Relaxed surfaces of V13Re2 (P-1)

Miller indices refer to the conventional cell with roughly a = 5.0 Å, b = 6.7 Å, c = 6.7 Å, alpha = 66.4°, beta = 82.1°, gamma = 81.8°. A slab's termination, or an adsorbate's site, needn't be the most stable one. Unless it was free, the lattice is the bulk crystal's, which may come from another functional.

A (110) slab (6 Re and 39 V atoms, net moment 4.8 μB), relaxed in r2SCAN:
45
Lattice="6.6938 0 0 -1.9848 7.5016 0 0 0 26.2865" pbc="T T F"
V 2.017 7.231 7.388
V -0.636 6.032 7.656
V 3.337 4.753 7.933
V 0.716 3.346 8.164
V 4.64 2.099 8.378
V 2.066 0.759 8.631
Re 4.044 7.028 8.881
V 1.383 5.698 9.151
Re 5.398 4.346 9.414
V 2.687 3.065 9.685
V 0.063 1.727 9.913
V 4.057 0.447 10.211
V -0.618 6.62 10.473
V 3.398 5.322 10.763
V 0.727 4.021 11.006
V 4.746 2.714 11.272
V 2.062 1.402 11.538
V 6.052 0.107 11.832
V 1.396 6.294 12.092
V -1.285 5.014 12.364
V 2.762 3.687 12.611
Re 0.053 2.384 12.87
V 4.064 1.065 13.143
Re -0.603 7.249 13.417
V 3.382 5.945 13.676
V 0.735 4.618 13.923
V 4.748 3.338 14.194
V 2.077 2.023 14.455
V 6.066 0.729 14.748
V 1.397 6.918 15.015
V -1.277 5.612 15.28
V 2.746 4.31 15.523
V 0.067 3.012 15.813
V 4.071 1.684 16.076
V 1.371 0.403 16.374
V 3.457 6.567 16.602
Re 0.746 5.286 16.872
V 4.761 3.934 17.136
Re 2.1 2.604 17.405
V 6.063 1.372 17.656
V 3.488 0.032 17.909
V -1.266 6.287 18.122
V 2.806 4.879 18.353
V 0.086 3.6 18.63
V 4.126 2.401 18.899

A (111) slab (6 Re and 39 V atoms, net moment 6.8 μB), relaxed in r2SCAN with the first 15 atoms held:
45
Lattice="7.3296 0 0 -3.662 6.8383 0 0 0 25.8166" pbc="T T F"
V 2.441 0.315 11.321
V 1.199 2.629 11.289
V -0.011 4.891 11.305
V 4.894 0.649 12.09
V 3.645 2.896 12.121
V 2.428 5.223 12.105
V -0.023 0.989 12.905
V -1.237 3.265 12.914
Re -2.465 5.529 12.904
Re 2.438 1.325 13.714
V 1.209 3.589 13.704
V -0.005 5.865 13.713
V 4.874 1.631 14.514
V 3.657 3.958 14.497
V 2.408 6.205 14.528
V 3.659 1.031 7.418
V 2.382 3.336 7.42
V 1.102 5.566 7.382
V 6.115 1.296 8.136
V 4.876 3.616 8.063
V 3.628 5.875 8.118
Re 1.217 1.594 8.905
V -0.024 3.851 8.929
V -1.237 6.164 8.924
V 3.667 1.941 9.693
Re 2.442 4.251 9.715
V 1.21 6.501 9.7
V 0.001 0.032 10.461
V 6.081 2.281 10.501
V 4.873 4.559 10.499
V -0.02 1.962 15.349
V -1.23 4.236 15.343
V -2.475 6.536 15.313
V 2.423 2.289 16.131
V 1.229 4.552 16.098
V -0.029 6.828 16.143
V 6.064 0.381 16.881
Re 4.854 2.635 16.909
V 3.667 4.914 16.917
Re -1.217 5.207 17.637
V 1.208 0.612 17.698
V -0.03 2.932 17.682
V 1.238 5.461 18.338
V 3.685 0.966 18.385
V 2.433 3.178 18.464

A (101) slab (6 Re and 39 V atoms, net moment 3.7 μB), relaxed in r2SCAN with the first 15 atoms held:
45
Lattice="6.6908 0 0 1.9918 7.4971 0 0 0 25.815" pbc="T T F"
V 3.367 1.795 11.297
V 4.036 4.272 11.309
V 4.689 6.815 11.286
V 0.698 0.743 12.12
V 1.358 3.217 12.1
V 2.042 5.753 12.071
V 5.382 2.145 12.899
Re 6.058 4.657 12.894
V 6.703 7.151 12.894
V 2.709 1.085 13.706
Re 3.354 3.579 13.707
V 4.03 6.091 13.701
V 0.679 2.483 14.529
V 1.363 5.019 14.5
V 2.023 7.493 14.48
V 1.983 2.105 7.422
V 2.716 4.668 7.384
V 3.333 7.113 7.38
V 6.036 1.056 8.07
V 6.68 3.567 8.109
V 7.385 6.114 8.136
Re 3.391 0.022 8.895
V 4.041 2.479 8.939
V 4.726 5.034 8.94
V 1.355 1.444 9.695
V 2.038 3.944 9.671
Re 2.676 6.445 9.706
V 5.371 0.369 10.482
V 6.038 2.844 10.466
V 6.698 5.348 10.492
V 4.708 1.419 15.322
V 5.372 3.951 15.318
V 6.04 6.437 15.312
V 2.034 0.364 16.109
V 2.71 2.869 16.107
V 3.361 5.387 16.139
Re 6.715 1.776 16.896
V 7.369 4.248 16.851
V 7.999 6.794 16.901
Re 4.039 0.745 17.641
V 4.721 3.197 17.667
V 5.371 5.79 17.667
V 2.063 2.136 18.36
V 2.665 4.728 18.359
V 3.325 7.269 18.456

A (-111) slab (8 Re and 52 V atoms, net moment 5.3 μB), relaxed in r2SCAN with the first 22 atoms held:
60
Lattice="7.3296 0 0 3.6565 8.0771 0 0 0 27.8657" pbc="T T F"
Re 6.116 2.789 11.549
V 8.553 3.62 11.755
V 3.662 4.454 11.988
V 6.101 5.288 12.22
Re 8.537 6.119 12.427
V 3.668 6.963 12.662
V 6.081 7.813 12.9
V 4.878 0.54 13.138
V 7.324 1.399 13.302
V 2.442 2.23 13.571
V 4.888 3.055 13.798
V 7.336 3.886 14.068
V 2.452 4.745 14.231
V 4.905 5.549 14.469
V 7.318 6.399 14.708
Re 9.778 7.243 14.943
V 4.885 8.074 15.149
V 3.668 0.831 15.382
V 6.107 1.665 15.614
Re 1.213 2.496 15.821
V 3.674 3.34 16.056
V 6.087 4.19 16.294
V 3.516 3.028 7.405
V 5.977 3.916 7.596
V 8.535 4.705 7.805
V 3.695 5.53 7.964
Re 6.073 6.371 8.23
V 8.438 7.276 8.416
V 10.913 8.048 8.575
V 2.447 0.794 8.836
Re 4.871 1.647 9.047
V 7.329 2.518 9.256
V 2.438 3.345 9.532
V 4.871 4.152 9.738
V 7.299 5.028 9.923
V 9.759 5.856 10.16
V 4.872 6.687 10.39
V 7.325 7.519 10.647
V 6.103 0.281 10.825
V 1.215 1.09 11.043
V 3.648 1.934 11.322
V 8.557 5.006 16.508
V 3.67 5.858 16.725
V 6.113 6.678 16.977
V 8.549 7.511 17.205
V 7.35 0.26 17.463
V 2.461 1.118 17.628
V 4.879 1.932 17.901
V 7.32 2.789 18.122
Re 2.453 3.629 18.3
V 4.857 4.487 18.567
V 7.328 5.286 18.799
V 9.83 6.143 18.983
Re 4.918 6.99 19.146
V 7.306 7.804 19.433
V 6.075 0.556 19.659
V 1.227 1.404 19.877
V 3.668 2.207 20.046
V 6.168 3.076 20.263
V 8.728 3.958 20.456

A (011) slab (4 Re and 26 V atoms, net moment 1.5 μB), relaxed in r2SCAN:
30
Lattice="4.9644 0 0 -0.0082 7.3296 0 0 0 25.2013" pbc="T T F"
V 2.974 6.037 7.412
V 0.597 0.032 7.799
V 3.248 1.186 8.075
Re 1.06 2.435 8.42
V 3.803 3.619 8.714
V 1.456 4.863 9.083
V 4.132 6.131 9.515
V 1.874 7.323 9.84
V 4.598 1.242 10.213
V 2.335 2.434 10.569
V 0.065 3.675 10.933
Re 2.794 4.868 11.3
V 0.551 6.112 11.682
V 3.237 0.009 12.061
V 0.956 1.235 12.413
V 3.693 2.421 12.788
V 1.411 3.647 13.14
V 4.089 4.873 13.519
Re 1.846 6.118 13.902
V 4.575 7.311 14.268
V 2.313 1.222 14.632
V 0.05 2.414 14.989
V 2.767 3.663 15.361
V 0.508 4.855 15.687
V 3.184 6.123 16.118
V 0.845 0.037 16.487
Re 3.589 1.221 16.781
V 1.4 2.471 17.126
V 4.052 3.625 17.403
V 1.666 4.949 17.789

A (100) slab (6 Re and 39 V atoms, net moment 5.7 μB), relaxed in r2SCAN:
45
Lattice="6.6938 0 0 -2.6779 6.1315 0 0 0 28.9268" pbc="T T F"
V 4.122 4.94 7.436
V 3.411 2.26 7.663
V 0.068 5.843 8.014
V -0.657 3.393 8.251
V 5.377 0.829 8.645
Re 2.04 4.509 8.921
V 1.375 2.036 9.235
V -1.959 5.678 9.6
V 4.047 3.218 9.862
Re 3.379 0.74 10.22
V 0.047 4.368 10.549
V -0.602 1.903 10.855
V 2.723 5.551 11.201
V 2.055 3.078 11.56
V 1.389 0.586 11.854
V 4.733 4.221 12.192
V 4.071 1.733 12.477
V 0.707 5.389 12.851
V 0.02 2.898 13.16
V 6.071 0.431 13.475
Re 2.727 4.059 13.804
V 2.051 1.585 14.144
V -1.292 5.237 14.463
V 4.738 2.757 14.783
Re 4.061 0.284 15.123
V 0.718 3.911 15.452
V 0.075 1.444 15.767
V 3.403 5.085 16.075
V 2.717 2.609 16.449
V 2.056 0.121 16.734
V -1.294 3.756 17.073
V 4.734 1.264 17.367
V 1.387 4.923 17.726
V 0.697 2.439 18.072
V -2.63 6.106 18.378
Re 3.41 3.602 18.707
V 2.741 1.124 19.064
V -0.624 4.796 19.327
V 5.414 2.306 19.691
Re 2.07 5.965 20.005
V 1.412 3.514 20.282
V 0.752 0.949 20.676
V 4.042 4.631 20.913
V 3.378 2.082 21.264
V -0.012 5.534 21.491

A (001) slab (4 Re and 26 V atoms, net moment 2.5 μB), relaxed in r2SCAN with the first 12 atoms held:
30
Lattice="4.9644 0 0 0.9264 6.6264 0 0 0 26.3799" pbc="T T F"
V 4.529 0.731 10.96
V 3.639 3.554 11.356
V 2.76 6.381 11.794
V 0.935 2.575 12.174
V 5 5.394 12.554
V 3.195 1.595 12.992
V 2.305 4.418 13.388
V 0.488 0.609 13.798
V 4.579 3.435 14.199
V 3.701 6.23 14.609
Re 1.852 2.434 15.025
Re 0.952 5.29 15.431
V 1.219 1.814 7.392
V 5.49 4.689 7.808
V 3.594 0.812 8.125
V 2.749 3.652 8.478
Re 1.862 6.461 8.934
Re 4.986 2.705 9.326
V 4.102 5.523 9.733
V 2.258 1.704 10.124
V 1.385 4.539 10.556
V 4.078 1.477 15.879
V 3.181 4.291 16.279
V 1.381 0.496 16.655
V 0.472 3.305 17.042
V 4.568 6.139 17.47
V 2.741 2.395 17.936
V 1.94 5.155 18.271
V 5.125 1.36 18.607
V 4.323 4.166 19.025

A (104) slab (14 Re and 91 V atoms, net moment 11.7 μB), relaxed in r2SCAN:
105
Lattice="6.6908 0 0 -0.0704 20.0502 0 0 0 23.6026" pbc="T T F"
V 4.696 0.64 7.335
V 4.666 7.342 7.348
V 4.726 14.027 7.344
V 0.692 15.354 7.321
V 3.243 16.657 7.341
V 5.827 17.997 7.327
V 0.569 2.054 7.368
V 3.437 3.353 7.371
V 0.629 8.728 7.35
V 3.416 10.063 7.362
V 6.006 11.351 7.371
V 1.903 12.665 7.366
V 1.997 19.306 7.359
Re 6.097 4.604 7.545
Re 1.985 6.062 7.553
Re 2.696 1.337 8.742
Re 6.599 20.025 8.742
V 5.373 2.693 8.817
V 1.349 4.027 8.833
V 4.007 5.34 8.813
V 0.018 6.681 8.824
V 2.676 8.021 8.798
V 5.338 9.328 8.778
V 1.322 10.692 8.778
V 3.996 12.015 8.779
V -0.029 13.369 8.797
V 2.645 14.661 8.79
V 5.303 16.029 8.813
V 1.275 17.346 8.773
V 3.923 18.667 8.787
V 4.685 0.664 10.293
V 0.67 1.986 10.308
V 3.346 3.319 10.324
V 4.685 7.33 10.289
V 0.653 8.685 10.311
V 3.338 10.007 10.301
V 5.998 11.34 10.305
V 1.971 12.671 10.298
V 4.64 13.978 10.302
Re 0.61 15.352 10.304
Re 3.297 16.687 10.296
V 5.963 18.065 10.274
V 1.946 19.381 10.269
V 6.022 4.664 10.378
V 2.013 6.019 10.353
V 2.679 1.319 11.801
V 5.35 2.658 11.814
V 1.333 3.991 11.832
V 4.013 5.319 11.826
V -0.008 6.661 11.814
V 2.665 7.991 11.808
V 5.31 9.303 11.809
Re 1.289 10.673 11.805
Re 3.999 12.014 11.798
V -0.022 13.384 11.794
V 2.623 14.697 11.795
V 5.296 16.026 11.788
V 1.275 17.368 11.776
V 3.955 18.697 11.771
V -0.062 20.03 11.789
V 3.275 16.668 13.249
V 5.957 18.023 13.225
V 4.688 0.651 13.294
V 0.673 1.973 13.31
V 3.341 3.306 13.333
V 6.016 4.622 13.328
Re 1.991 6 13.307
Re 4.678 7.335 13.299
V 0.648 8.709 13.301
V 3.316 10.016 13.305
V 5.981 11.347 13.298
V 1.949 12.681 13.302
V 4.635 14.002 13.292
V 0.603 15.357 13.314
V 1.942 19.369 13.279
V 1.364 4.021 14.816
V 4.013 5.341 14.83
V -0.016 6.658 14.79
V 2.643 8.026 14.813
V 5.317 9.318 14.805
V 1.292 10.672 14.823
V 3.966 11.996 14.824
V 6.641 13.36 14.825
V 2.612 14.666 14.805
V 5.27 16.006 14.778
V 1.281 17.347 14.789
V 3.939 18.66 14.77
V 6.606 19.994 14.786
Re 2.662 1.3 14.861
Re 5.38 2.662 14.86
Re 3.303 16.625 16.05
Re 5.882 18.083 16.057
V 4.789 0.583 16.235
V 3.291 3.381 16.244
V 3.385 10.022 16.237
V 5.973 11.336 16.232
V 1.872 12.624 16.241
V 1.851 19.335 16.232
V 0.662 1.997 16.268
V 6.151 4.69 16.275
V 2.044 6.03 16.262
V 4.596 7.334 16.281
V 0.562 8.66 16.258
V 4.659 13.959 16.253
V 0.622 15.345 16.254
